Relaxed crystal structures

CrCoAs (P-62m), no spin, relaxed in r2SCAN:
{"group": "P-62m", "cell": {"a": 5.829, "c": 3.677}, "sites": [["Co", "3f", 0.2515, 0, 0], ["Cr", "3g", 0.5888, 0, 0.5], ["As", "2c", "1/3", "2/3", 0], ["As", "1b", 0, 0, 0.5]]}

CoZn2As (P42/mnm), relaxed in r2SCAN:
{"group": "P4_2/mnm", "cell": {"a": 5.823, "c": 7.314}, "sites": [["Co", "4f", 0.3435, 0.3435, 0], ["As", "4c", 0, 0.5, 0], ["Zn", "8j", 0.159, 0.159, 0.2621]]}

Ba4CoZnAs4 (P-1), relaxed in r2SCAN:
{"group": "P-1", "cell": {"a": 8.245, "b": 8.254, "c": 9.496, "alpha": 92.14, "beta": 91.95, "gamma": 109.78}, "sites": [["Co", "2i", 0.1183, 0.1185, 0.1174], ["Zn", "2i", 0.3729, 0.3718, 0.372], ["As", "2i", 0.2008, 0.9939, 0.9022], ["As", "2i", 0.7072, 0.4928, 0.4007], ["As", "2i", 0.2398, 0.4471, 0.1477], ["As", "2i", 0.2548, 0.0426, 0.3428], ["Ba", "2i", 0.9877, 0.7025, 0.1553], ["Ba", "2i", 0.4873, 0.2111, 0.6508], ["Ba", "2i", 0.5432, 0.2625, 0.0969], ["Ba", "2i", 0.958, 0.2344, 0.4034]]}

Ba2Cr3CoAs4 (C2/m), relaxed in r2SCAN:
{"group": "C2/m", "cell": {"a": 11.727, "b": 11.744, "c": 7.188, "beta": 114.27}, "sites": [["Co", "4g", 0, 0.1281, 0], ["Cr", "4g", 0, 0.3716, 0], ["Cr", "8j", 0.2483, 0.1252, 0.0083], ["As", "4i", 0.1658, 0, 0.2073], ["As", "4i", 0.6801, 0, 0.2123], ["As", "8j", 0.433, 0.2554, 0.2145], ["Ba", "2c", 0, 0, 0.5], ["Ba", "2d", 0, 0.5, 0.5], ["Ba", "4f", 0.25, 0.25, 0.5]]}

Sr2Cr3CoAs4 (C2/m), relaxed in r2SCAN:
{"group": "C2/m", "cell": {"a": 14.59, "b": 8.413, "c": 10.306, "beta": 135.12}, "sites": [["Co", "4i", 0.127, 0, 0.1001], ["Cr", "4i", 0.6497, 0, 0.1296], ["Cr", "8j", 0.3954, 0.2575, 0.1244], ["As", "4i", 0.0348, 0, 0.2316], ["As", "4i", 0.5243, 0, 0.2184], ["As", "8j", 0.2735, 0.2404, 0.2194], ["Sr", "2c", 0, 0, 0.5], ["Sr", "2d", 0, 0.5, 0.5], ["Sr", "4f", 0.25, 0.25, 0.5]]}

Ba2Cr3CoAs4 (C2/m), relaxed in r2SCAN:
{"group": "C2/m", "cell": {"a": 14.727, "b": 8.502, "c": 10.638, "beta": 133.83}, "sites": [["Co", "4i", 0.124, 0, 0.0958], ["Cr", "4i", 0.6464, 0, 0.1227], ["Cr", "8j", 0.3925, 0.2568, 0.1177], ["As", "4i", 0.0284, 0, 0.2192], ["As", "4i", 0.5179, 0, 0.2052], ["As", "8j", 0.268, 0.2418, 0.2077], ["Ba", "2c", 0, 0, 0.5], ["Ba", "2d", 0, 0.5, 0.5], ["Ba", "4f", 0.25, 0.25, 0.5]]}

Ba4CrCoAs4 (P-1), relaxed in r2SCAN:
{"group": "P-1", "cell": {"a": 8.242, "b": 8.26, "c": 9.491, "alpha": 92.23, "beta": 91.98, "gamma": 109.79}, "sites": [["Co", "2i", 0.1272, 0.1268, 0.1272], ["Cr", "2i", 0.367, 0.3666, 0.3675], ["As", "2i", 0.1978, 0.9936, 0.9045], ["As", "2i", 0.701, 0.4938, 0.4022], ["As", "2i", 0.2396, 0.4478, 0.1479], ["As", "2i", 0.2519, 0.0425, 0.344], ["Ba", "2i", 0.9847, 0.7088, 0.1525], ["Ba", "2i", 0.4851, 0.2027, 0.6569], ["Ba", "2i", 0.5458, 0.261, 0.0908], ["Ba", "2i", 0.9483, 0.2357, 0.4021]]}
